Relaxed structures from a DFT study of AlMe2(OiPr) adsorbed on bare Pt(111)

They can include metastable forms and reference structures, such as a clean host or a free molecule. Learned potentials proposed many of the starting structures, and made any amorphous part.

A slab (AlC5H13OPt64), relaxed in r2SCAN+rVV10 with the first 32 atoms held:
84
Lattice="11.1024 0 0 -5.5512 9.615 0 0 0 31" pbc="T T F"
Pt 0 1.603 5
Pt 2.776 1.603 5
Pt 5.551 1.603 5
Pt 8.327 1.603 5
Pt -1.388 4.006 5
Pt 1.388 4.006 5
Pt 4.163 4.006 5
Pt 6.939 4.006 5
Pt -2.776 6.41 5
Pt 0 6.41 5
Pt 2.776 6.41 5
Pt 5.551 6.41 5
Pt -4.163 8.814 5
Pt -1.388 8.814 5
Pt 1.388 8.814 5
Pt 4.163 8.814 5
Pt 1.388 0.801 7.266
Pt 4.163 0.801 7.266
Pt 6.939 0.801 7.266
Pt 9.715 0.801 7.266
Pt 0 3.205 7.266
Pt 2.776 3.205 7.266
Pt 5.551 3.205 7.266
Pt 8.327 3.205 7.266
Pt -1.388 5.609 7.266
Pt 1.388 5.609 7.266
Pt 4.163 5.609 7.266
Pt 6.939 5.609 7.266
Pt -2.776 8.012 7.266
Pt 0 8.012 7.266
Pt 2.776 8.012 7.266
Pt 5.551 8.012 7.266
Pt 0.018 0.008 9.504
Pt 8.33 0.003 9.495
Pt -1.372 2.415 9.504
Pt 1.395 2.407 9.492
Pt 4.17 2.403 9.502
Pt 6.949 2.399 9.496
Pt -2.759 4.809 9.493
Pt 2.78 4.811 9.502
Pt 5.563 4.812 9.503
Pt -4.154 7.224 9.492
Pt 4.165 7.223 9.494
Pt -0.001 4.848 9.556
Pt -1.35 7.232 9.615
Pt 1.375 7.208 9.556
Pt -2.741 9.592 9.553
Pt -0.012 9.604 9.561
Pt -2.837 6.376 11.742
Pt 0.021 1.614 11.798
Pt 2.779 1.629 11.773
Pt 5.591 1.641 11.778
Pt 8.357 1.615 11.794
Pt -1.378 3.989 11.796
Pt 1.416 3.99 11.777
Pt 4.184 4.014 11.787
Pt 6.952 4 11.789
Pt 2.838 6.421 11.772
Pt 5.554 6.421 11.783
Pt -4.174 8.829 11.796
Pt 4.191 8.834 11.793
Pt 1.458 8.853 11.783
Pt 0.09 6.392 12.049
Pt -1.363 8.882 12.056
Al -1.667 7.02 13.704
C 0.531 6.292 14.116
C -1.255 9.312 14.127
H 3.718 0.615 14.239
H 1.609 6.457 14.156
H 7.586 4.944 14.449
H -0.211 9.493 14.38
H 0.29 5.308 14.518
H 6.195 6.979 14.542
H 0.137 7.059 14.809
H -1.693 8.658 14.908
O -2.352 6.501 15.168
C 7.653 5.599 15.337
C 6.359 6.382 15.447
H 5.507 5.707 15.563
H 6.395 7.058 16.305
H -2.242 4.191 16.434
C 7.925 4.739 16.555
H 7.118 4.019 16.703
H 8.003 5.365 17.447

A slab (AlC5H13OPt64), relaxed in r2SCAN+rVV10 with the first 32 atoms held:
84
Lattice="11.1024 0 0 -5.5512 9.615 0 0 0 31" pbc="T T F"
Pt 0 1.603 5
Pt 2.776 1.603 5
Pt 5.551 1.603 5
Pt 8.327 1.603 5
Pt -1.388 4.006 5
Pt 1.388 4.006 5
Pt 4.163 4.006 5
Pt 6.939 4.006 5
Pt -2.776 6.41 5
Pt 0 6.41 5
Pt 2.776 6.41 5
Pt 5.551 6.41 5
Pt -4.163 8.814 5
Pt -1.388 8.814 5
Pt 1.388 8.814 5
Pt 4.163 8.814 5
Pt 1.388 0.801 7.266
Pt 4.163 0.801 7.266
Pt 6.939 0.801 7.266
Pt 9.715 0.801 7.266
Pt 0 3.205 7.266
Pt 2.776 3.205 7.266
Pt 5.551 3.205 7.266
Pt 8.327 3.205 7.266
Pt -1.388 5.609 7.266
Pt 1.388 5.609 7.266
Pt 4.163 5.609 7.266
Pt 6.939 5.609 7.266
Pt -2.776 8.012 7.266
Pt 0 8.012 7.266
Pt 2.776 8.012 7.266
Pt 5.551 8.012 7.266
Pt 0.002 0.013 9.488
Pt 2.813 0.002 9.544
Pt 8.29 0.003 9.546
Pt -1.391 2.41 9.494
Pt 1.394 2.408 9.494
Pt 4.172 2.409 9.501
Pt 6.932 2.409 9.502
Pt -2.77 4.826 9.502
Pt 0.001 4.82 9.482
Pt 2.772 4.825 9.501
Pt 5.552 4.819 9.503
Pt -4.159 7.225 9.505
Pt 4.16 7.226 9.505
Pt 1.386 7.248 9.56
Pt -1.386 7.25 9.562
Pt -0.001 9.595 9.638
Pt 0.002 1.634 11.792
Pt 2.761 1.666 11.773
Pt 5.552 1.675 11.795
Pt 8.35 1.672 11.775
Pt -1.385 4.026 11.786
Pt 1.387 4.026 11.781
Pt 4.166 4.042 11.788
Pt 6.94 4.043 11.79
Pt -2.796 6.42 11.794
Pt -0.004 6.357 11.772
Pt 2.797 6.42 11.79
Pt 5.553 6.435 11.789
Pt -4.188 8.846 11.767
Pt 4.194 8.847 11.768
Pt -1.454 8.883 12.077
Pt 1.46 8.894 12.054
Al 0.044 7.719 13.717
H 2.963 0.376 14.139
C -1.893 9.149 14.122
C 1.84 9.122 14.129
H 7.819 0.509 14.188
H 1.367 4.764 14.485
H 2.564 8.386 14.476
H -2.385 8.278 14.555
H -1.045 5.249 14.681
H -1.058 9.466 14.763
H 1.017 9.163 14.868
O 0.014 6.951 15.225
C 0.874 4.715 15.463
C -0.363 5.593 15.477
H 0.613 3.671 15.655
H 1.583 5.049 16.224
C -1.093 5.544 16.805
H -1.973 6.188 16.786
H -1.415 4.525 17.027
H -0.433 5.885 17.606

A slab (AlC5H13OPt64), relaxed in r2SCAN+rVV10 with the first 32 atoms held:
84
Lattice="11.1024 0 0 -5.5512 9.615 0 0 0 31" pbc="T T F"
Pt 0 1.603 5
Pt 2.776 1.603 5
Pt 5.551 1.603 5
Pt 8.327 1.603 5
Pt -1.388 4.006 5
Pt 1.388 4.006 5
Pt 4.163 4.006 5
Pt 6.939 4.006 5
Pt -2.776 6.41 5
Pt 0 6.41 5
Pt 2.776 6.41 5
Pt 5.551 6.41 5
Pt -4.163 8.814 5
Pt -1.388 8.814 5
Pt 1.388 8.814 5
Pt 4.163 8.814 5
Pt 1.388 0.801 7.266
Pt 4.163 0.801 7.266
Pt 6.939 0.801 7.266
Pt 9.715 0.801 7.266
Pt 0 3.205 7.266
Pt 2.776 3.205 7.266
Pt 5.551 3.205 7.266
Pt 8.327 3.205 7.266
Pt -1.388 5.609 7.266
Pt 1.388 5.609 7.266
Pt 4.163 5.609 7.266
Pt 6.939 5.609 7.266
Pt -2.776 8.012 7.266
Pt 0 8.012 7.266
Pt 2.776 8.012 7.266
Pt 5.551 8.012 7.266
Pt 0.02 0.002 9.491
Pt -1.372 2.406 9.509
Pt 1.402 2.432 9.541
Pt 4.176 2.405 9.497
Pt 6.952 2.405 9.506
Pt -2.751 4.805 9.507
Pt 5.562 4.806 9.503
Pt -4.151 7.208 9.499
Pt -1.37 7.2 9.497
Pt 1.4 7.203 9.529
Pt 4.155 7.189 9.534
Pt -2.767 9.614 9.496
Pt 0.008 9.613 9.499
Pt 2.791 9.613 9.506
Pt 0.04 4.792 9.579
Pt 2.765 4.804 9.59
Pt 0.016 1.572 11.779
Pt 2.821 1.567 11.758
Pt 5.586 1.599 11.79
Pt 8.354 1.606 11.796
Pt -1.382 3.996 11.809
Pt 4.229 3.989 11.779
Pt 6.977 4.001 11.796
Pt -2.75 6.409 11.792
Pt -0.015 6.434 11.817
Pt 5.62 6.402 11.795
Pt -4.131 8.804 11.795
Pt -1.364 8.805 11.783
Pt 1.409 8.843 11.776
Pt 4.215 8.836 11.779
Pt 2.867 6.445 11.858
Pt 1.412 3.943 12.07
Al 0.971 5.736 13.9
O 2.619 6.404 14.014
H 2.149 2.422 14.073
C 1.619 3.379 14.083
H 4.128 7.747 14.28
H 1.959 8.963 14.376
H 0.65 3.22 14.559
H 2.258 4.046 14.679
C 3.297 7.346 14.876
C 2.369 8.476 15.269
H -0.989 5.045 15.353
C -0.167 5.755 15.48
H -0.616 6.743 15.61
H 4.51 5.776 15.712
H 2.914 9.231 15.839
H 1.542 8.109 15.883
C 3.849 6.573 16.056
H 0.371 5.498 16.397
H 3.036 6.136 16.64
H 4.418 7.239 16.708

A slab (AlC5H13OPt64), relaxed in r2SCAN+rVV10 with the first 32 atoms held:
84
Lattice="11.1024 0 0 -5.5512 9.615 0 0 0 31" pbc="T T F"
Pt 0 1.603 5
Pt 2.776 1.603 5
Pt 5.551 1.603 5
Pt 8.327 1.603 5
Pt -1.388 4.006 5
Pt 1.388 4.006 5
Pt 4.163 4.006 5
Pt 6.939 4.006 5
Pt -2.776 6.41 5
Pt 0 6.41 5
Pt 2.776 6.41 5
Pt 5.551 6.41 5
Pt -4.163 8.814 5
Pt -1.388 8.814 5
Pt 1.388 8.814 5
Pt 4.163 8.814 5
Pt 1.388 0.801 7.266
Pt 4.163 0.801 7.266
Pt 6.939 0.801 7.266
Pt 9.715 0.801 7.266
Pt 0 3.205 7.266
Pt 2.776 3.205 7.266
Pt 5.551 3.205 7.266
Pt 8.327 3.205 7.266
Pt -1.388 5.609 7.266
Pt 1.388 5.609 7.266
Pt 4.163 5.609 7.266
Pt 6.939 5.609 7.266
Pt -2.776 8.012 7.266
Pt 0 8.012 7.266
Pt 2.776 8.012 7.266
Pt 5.551 8.012 7.266
Pt 0.011 0.015 9.499
Pt 5.545 0.002 9.54
Pt 8.333 0.011 9.495
Pt -1.376 2.426 9.507
Pt 1.387 2.419 9.492
Pt 4.173 2.415 9.505
Pt 6.954 2.414 9.499
Pt -2.761 4.82 9.508
Pt 2.781 4.816 9.503
Pt 5.564 4.819 9.505
Pt -4.142 7.219 9.504
Pt 4.172 7.227 9.497
Pt -2.754 9.611 9.522
Pt 0.005 4.846 9.558
Pt -1.352 7.209 9.589
Pt 1.376 7.214 9.551
Pt 0.018 1.626 11.798
Pt 8.354 1.631 11.795
Pt 2.783 1.654 11.774
Pt 5.591 1.659 11.79
Pt -1.376 4.008 11.803
Pt 1.414 4 11.783
Pt 4.19 4.035 11.792
Pt 6.958 4.023 11.794
Pt -2.805 6.414 11.814
Pt 2.832 6.436 11.763
Pt 5.568 6.432 11.79
Pt -4.181 8.837 11.777
Pt 4.187 8.845 11.794
Pt -1.362 8.902 11.85
Pt 1.452 8.86 11.783
Pt 0.071 6.411 12.063
Al -1.703 6.939 13.891
O -1.448 8.7 14.006
C 0.652 6.305 14.08
H 1.746 6.307 14.077
H 3.646 1.058 14.232
H -3.997 9.341 14.435
H 0.317 5.378 14.547
H 0.378 7.183 14.685
C 3.626 0.153 14.855
C -3.346 9.502 15.303
H -2.108 4.908 15.357
C -2.305 5.977 15.474
H 5.614 0.493 15.605
H -3.385 6.093 15.594
H 1.818 0.746 15.854
C 4.612 0.307 15.995
H -3.396 8.624 15.952
H -1.819 6.318 16.392
H 4.324 1.146 16.631
H -0.92 9.018 16.608

The free adsorbate (AlC5H13O), relaxed in r2SCAN+rVV10:
20
AlC5H13O
Al 1.05 0.894 -0.458
C 1.412 2.8 -0.468
H 2.204 3.059 0.242
H 0.53 3.386 -0.203
H 1.76 3.142 -1.447
C 2.298 -0.471 -1.072
H 2.195 -0.638 -2.15
H 2.14 -1.439 -0.591
H 3.338 -0.181 -0.903
C -2.515 -0.784 -0.172
C -1.066 -0.855 0.279
C -0.947 -1.287 1.731
O -0.476 0.422 0.117
H -3.002 -1.757 -0.078
H -2.576 -0.465 -1.213
H -3.057 -0.061 0.44
H -0.539 -1.592 -0.349
H 0.102 -1.348 2.029
H -1.445 -0.559 2.375
H -1.406 -2.265 1.889

A slab (AlC5H13OPt64), relaxed in rev-vdW-DF2 with the first 32 atoms held:
84
Lattice="11.1835 0 0 -5.5917 9.6852 0 0 0 31.2263" pbc="T T F"
Pt 0 1.615 5.037
Pt 2.796 1.615 5.037
Pt 5.591 1.615 5.037
Pt 8.388 1.615 5.037
Pt -1.398 4.035 5.037
Pt 1.398 4.035 5.037
Pt 4.193 4.035 5.037
Pt 6.99 4.035 5.037
Pt -2.796 6.457 5.037
Pt 0 6.457 5.037
Pt 2.796 6.457 5.037
Pt 5.592 6.457 5.037
Pt -4.193 8.878 5.037
Pt -1.398 8.878 5.037
Pt 1.398 8.878 5.037
Pt 4.193 8.878 5.037
Pt 1.398 0.807 7.319
Pt 4.193 0.807 7.319
Pt 6.99 0.807 7.319
Pt 9.786 0.807 7.319
Pt 0 3.228 7.319
Pt 2.796 3.228 7.319
Pt 5.592 3.228 7.319
Pt 8.388 3.228 7.319
Pt -1.398 5.65 7.319
Pt 1.398 5.65 7.319
Pt 4.193 5.65 7.319
Pt 6.99 5.65 7.319
Pt -2.796 8.07 7.319
Pt 0 8.07 7.319
Pt 2.796 8.07 7.319
Pt 5.592 8.07 7.319
Pt 0.015 0.008 9.574
Pt 8.389 0.003 9.565
Pt -1.384 2.432 9.574
Pt 1.402 2.425 9.56
Pt 4.198 2.42 9.57
Pt 6.999 2.417 9.564
Pt -2.78 4.842 9.56
Pt 2.796 4.847 9.57
Pt 5.601 4.848 9.572
Pt -0.004 4.884 9.623
Pt -4.187 7.277 9.56
Pt 1.381 7.261 9.622
Pt 4.193 7.275 9.564
Pt -2.764 9.662 9.622
Pt -0.014 9.674 9.627
Pt -1.362 7.283 9.69
Pt -2.872 6.415 11.821
Pt 0.015 1.624 11.88
Pt 2.793 1.644 11.853
Pt 8.413 1.626 11.877
Pt 5.629 1.657 11.856
Pt -1.393 4.021 11.88
Pt 1.416 4.021 11.857
Pt 4.207 4.044 11.869
Pt 6.996 4.027 11.871
Pt 2.848 6.469 11.852
Pt 5.585 6.467 11.868
Pt -4.207 8.891 11.881
Pt 1.459 8.914 11.865
Pt 4.216 8.897 11.876
Pt -1.374 8.959 12.14
Pt 0.083 6.439 12.154
Al -1.721 7.109 13.784
C 0.587 6.313 14.214
H 1.687 6.34 14.234
C -1.251 9.409 14.227
H 3.748 0.641 14.338
H -0.197 9.603 14.461
H 0.235 5.366 14.644
H 7.91 4.872 14.68
H 6.214 6.672 14.757
H 0.276 7.156 14.863
H -1.665 8.746 15.024
O -2.338 6.632 15.302
C 7.906 5.568 15.547
C 6.507 6.151 15.684
H 5.771 5.355 15.874
H 6.474 6.873 16.516
H -1.814 4.401 16.643
C 8.357 4.808 16.785
H 7.675 3.971 16.995
H -2.812 5.478 17.658

A slab (AlC5H13OPt64), relaxed in vdW-DF2 with the first 32 atoms held:
84
Lattice="11.6431 0 0 -5.8215 10.0832 0 0 0 32.5097" pbc="T T F"
Pt 0 1.681 5.243
Pt 2.911 1.681 5.243
Pt 5.821 1.681 5.243
Pt 8.732 1.681 5.243
Pt -1.456 4.201 5.243
Pt 1.456 4.201 5.243
Pt 4.366 4.201 5.243
Pt 7.277 4.201 5.243
Pt -2.911 6.722 5.243
Pt 0 6.722 5.243
Pt 2.911 6.722 5.243
Pt 5.821 6.722 5.243
Pt -4.366 9.243 5.243
Pt -1.456 9.243 5.243
Pt 1.456 9.243 5.243
Pt 4.366 9.243 5.243
Pt 1.456 0.84 7.62
Pt 4.366 0.84 7.62
Pt 7.277 0.84 7.62
Pt 10.188 0.84 7.62
Pt 0 3.361 7.62
Pt 2.911 3.361 7.62
Pt 5.821 3.361 7.62
Pt 8.732 3.361 7.62
Pt -1.456 5.882 7.62
Pt 1.456 5.882 7.62
Pt 4.366 5.882 7.62
Pt 7.277 5.882 7.62
Pt -2.911 8.402 7.62
Pt 0 8.402 7.62
Pt 2.911 8.402 7.62
Pt 5.821 8.402 7.62
Pt 1.476 2.535 9.946
Pt 7.296 2.516 9.941
Pt -2.871 5.051 9.94
Pt -4.338 7.593 9.942
Pt 4.369 7.583 9.943
Pt 0.037 0.017 9.966
Pt 8.73 0 9.959
Pt -1.423 2.545 9.966
Pt 4.378 2.513 9.952
Pt -0.01 5.123 10.03
Pt 2.908 5.059 9.952
Pt 5.847 5.058 9.96
Pt 1.423 7.569 10.046
Pt -2.845 10.037 10.032
Pt -0.012 10.055 10.048
Pt -1.392 7.6 10.208
Pt 2.923 1.709 12.332
Pt 5.915 1.752 12.318
Pt 1.477 4.21 12.332
Pt 4.389 4.221 12.333
Pt -3.052 6.64 12.303
Pt 3.004 6.773 12.322
Pt 0.045 1.71 12.373
Pt 8.803 1.71 12.37
Pt -1.419 4.215 12.391
Pt 7.301 4.184 12.362
Pt 5.813 6.756 12.361
Pt -4.336 9.274 12.39
Pt 1.557 9.305 12.4
Pt 4.424 9.292 12.371
Pt 0.175 6.726 12.913
Pt -1.36 9.422 12.909
Al -1.891 7.358 14.254
C 4.603 0.06 14.93
H 4.912 1.101 14.88
H 1.924 6.206 14.882
C 0.871 6.473 14.93
H 0.299 5.675 15.398
H -2.195 10.06 15.403
H 0.753 7.411 15.471
H -0.47 9.564 15.469
H 6.697 7.232 15.58
O -2.242 7.184 15.91
H 8.312 5.413 16.093
C -3.232 6.373 16.616
C 7.054 7.091 16.604
H 6.307 6.504 17.145
H -4.502 8.071 17.081
H -1.733 5.623 17.994
C -2.703 6.122 18.031
H 8.247 5.492 18.593
H -2.584 7.07 18.562
